Relaxed point defects in PtSn (P63/mmc)

Each is one defect in a periodic cell, named by the atoms that it adds and removes. Nearby atoms may have rearranged, and its site needn't be the most stable one. Unless it was free, the lattice is the bulk crystal's, which may come from another functional.

One Pt vacancy (Pt23Sn24), relaxed in r2SCAN:
47
Lattice="8.275 0 -5.4749 -4.1375 7.1663 -5.4749 4.1375 7.1663 5.4749" pbc="T T T"
Pt 4.137 7.166 -8.242
Sn 4.156 4.769 -6.824
Sn 2.053 8.349 -6.824
Sn 6.204 8.381 -6.824
Pt 6.237 3.511 -5.473
Pt 2.069 3.583 -5.475
Pt -0.078 7.176 -5.473
Pt 4.137 7.166 -5.466
Pt 6.253 10.812 -5.473
Sn 8.27 2.314 -4.089
Sn 4.134 2.382 -4.092
Sn 6.2 5.946 -4.127
Sn -2.131 6.014 -4.089
Sn 2.05 5.99 -4.127
Sn -0.004 9.562 -4.092
Sn 4.163 9.563 -4.127
Sn 8.283 9.555 -4.092
Sn 6.273 13.171 -4.089
Pt 4.137 0 -2.737
Pt -2.069 3.583 -2.737
Pt 2.071 3.589 -2.742
Pt 6.202 3.588 -2.733
Pt 0.007 7.168 -2.733
Pt 4.137 7.166 -2.737
Pt 8.268 7.165 -2.742
Pt 2.073 10.744 -2.742
Pt 6.204 10.743 -2.733
Sn 2.002 1.162 -1.386
Sn -0.008 4.777 -1.382
Sn 8.279 4.771 -1.382
Sn 10.406 8.319 -1.386
Sn 0.005 12.018 -1.386
Sn 4.141 11.951 -1.382
Sn 4.112 4.77 -1.347
Sn 6.225 8.343 -1.347
Sn 2.075 8.386 -1.347
Pt 2.022 3.52 -0.002
Pt 6.206 3.583 0
Pt 0 7.166 0
Pt 4.137 7.166 -0.009
Pt 8.353 7.157 -0.002
Pt 2.038 10.822 -0.002
Sn 2.071 5.952 1.349
Sn 6.222 5.984 1.349
Sn 4.119 9.563 1.349
Pt 2.069 3.583 2.737
Pt 4.137 7.166 2.768
